Relaxed structures: HgIn4As4S

In HgIn4As4S, every S atom was replaced by O, Se or Te. Each began in the structure of HgIn4As4S, and the atoms and the lattice relaxed within its symmetry.

HgIn4As4O (R3m), unstable to distortion according to a learned potential, relaxed in PBEsol:
{"group": "R3m", "cell": {"a": 4.241, "c": 50.284}, "sites": [["As", "3a", 0, 0, 0.1491], ["As", "3a", 0, 0, 0.553], ["As", "3a", 0, 0, 0.7453], ["As", "3a", 0, 0, 0.9562], ["Hg", "3a", 0, 0, 0.0069], ["In", "3a", 0, 0, 0.2014], ["In", "3a", 0, 0, 0.3942], ["In", "3a", 0, 0, 0.6054], ["In", "3a", 0, 0, 0.7975], ["O", "3a", 0, 0, 0.3531]]}

HgIn4As4O (R3m), unstable to distortion according to a learned potential, relaxed in HSE06:
{"group": "R3m", "cell": {"a": 4.257, "c": 50.586}, "sites": [["As", "3a", 0, 0, 0.1492], ["As", "3a", 0, 0, 0.5528], ["As", "3a", 0, 0, 0.7456], ["As", "3a", 0, 0, 0.9558], ["Hg", "3a", 0, 0, 0.0063], ["In", "3a", 0, 0, 0.2013], ["In", "3a", 0, 0, 0.3945], ["In", "3a", 0, 0, 0.605], ["In", "3a", 0, 0, 0.7976], ["O", "3a", 0, 0, 0.3539]]}

HgIn4As4O (R3m), unstable to distortion according to a learned potential, relaxed in HISS:
{"group": "R3m", "cell": {"a": 4.225, "c": 50.188}, "sites": [["As", "3a", 0, 0, 0.0443], ["As", "3a", 0, 0, 0.2544], ["As", "3a", 0, 0, 0.4472], ["As", "3a", 0, 0, 0.8508], ["Hg", "3a", 0, 0, 0.9939], ["In", "3a", 0, 0, 0.2023], ["In", "3a", 0, 0, 0.395], ["In", "3a", 0, 0, 0.6053], ["In", "3a", 0, 0, 0.7987], ["O", "3a", 0, 0, 0.646]]}

HgIn4As4Te (R3m), relaxed in HSE06:
{"group": "R3m", "cell": {"a": 4.364, "c": 54.092}, "sites": [["As", "3a", 0, 0, 0.1521], ["As", "3a", 0, 0, 0.5503], ["As", "3a", 0, 0, 0.7538], ["As", "3a", 0, 0, 0.9483], ["Hg", "3a", 0, 0, 0.9958], ["In", "3a", 0, 0, 0.2012], ["In", "3a", 0, 0, 0.4049], ["In", "3a", 0, 0, 0.5995], ["In", "3a", 0, 0, 0.803], ["Te", "3a", 0, 0, 0.353]]}

HgIn4As4Te (R3m), relaxed in HISS:
{"group": "R3m", "cell": {"a": 4.33, "c": 53.679}, "sites": [["As", "3a", 0, 0, 0.1521], ["As", "3a", 0, 0, 0.5503], ["As", "3a", 0, 0, 0.7538], ["As", "3a", 0, 0, 0.9483], ["Hg", "3a", 0, 0, 0.9958], ["In", "3a", 0, 0, 0.2012], ["In", "3a", 0, 0, 0.4049], ["In", "3a", 0, 0, 0.5995], ["In", "3a", 0, 0, 0.803], ["Te", "3a", 0, 0, 0.353]]}

HgIn4As4Se (R3m), held on the lattice of HgIn4As4S, relaxed in r2SCAN:
{"group": "R3m", "cell": {"a": 4.305, "c": 52.512}, "sites": [["As", "3a", 0, 0, 0.0497], ["As", "3a", 0, 0, 0.2485], ["As", "3a", 0, 0, 0.4491], ["As", "3a", 0, 0, 0.8488], ["Hg", "3a", 0, 0, 0.0012], ["In", "3a", 0, 0, 0.1984], ["In", "3a", 0, 0, 0.399], ["In", "3a", 0, 0, 0.5977], ["In", "3a", 0, 0, 0.7987], ["Se", "3a", 0, 0, 0.6471]]}

HgIn4As4Se (R3m), held on the lattice of HgIn4As4S, relaxed in PBEsol:
{"group": "R3m", "cell": {"a": 4.286, "c": 52.227}, "sites": [["As", "3a", 0, 0, 0.1512], ["As", "3a", 0, 0, 0.551], ["As", "3a", 0, 0, 0.7514], ["As", "3a", 0, 0, 0.9506], ["Hg", "3a", 0, 0, 0.9993], ["In", "3a", 0, 0, 0.2013], ["In", "3a", 0, 0, 0.4021], ["In", "3a", 0, 0, 0.6012], ["In", "3a", 0, 0, 0.8016], ["Se", "3a", 0, 0, 0.3525]]}

HgIn4As4Se (R3m), held on the lattice of HgIn4As4S, relaxed in HSE06:
{"group": "R3m", "cell": {"a": 4.303, "c": 52.496}, "sites": [["As", "3a", 0, 0, 0.1512], ["As", "3a", 0, 0, 0.5509], ["As", "3a", 0, 0, 0.7515], ["As", "3a", 0, 0, 0.9504], ["Hg", "3a", 0, 0, 0.999], ["In", "3a", 0, 0, 0.2013], ["In", "3a", 0, 0, 0.4022], ["In", "3a", 0, 0, 0.6011], ["In", "3a", 0, 0, 0.8016], ["Se", "3a", 0, 0, 0.3528]]}

HgIn4As4Se (R3m), held on the lattice of HgIn4As4S, relaxed in HISS:
{"group": "R3m", "cell": {"a": 4.27, "c": 52.175}, "sites": [["As", "3a", 0, 0, 0.1512], ["As", "3a", 0, 0, 0.5509], ["As", "3a", 0, 0, 0.7515], ["As", "3a", 0, 0, 0.9503], ["Hg", "3a", 0, 0, 0.999], ["In", "3a", 0, 0, 0.2013], ["In", "3a", 0, 0, 0.4023], ["In", "3a", 0, 0, 0.601], ["In", "3a", 0, 0, 0.8016], ["Se", "3a", 0, 0, 0.3529]]}
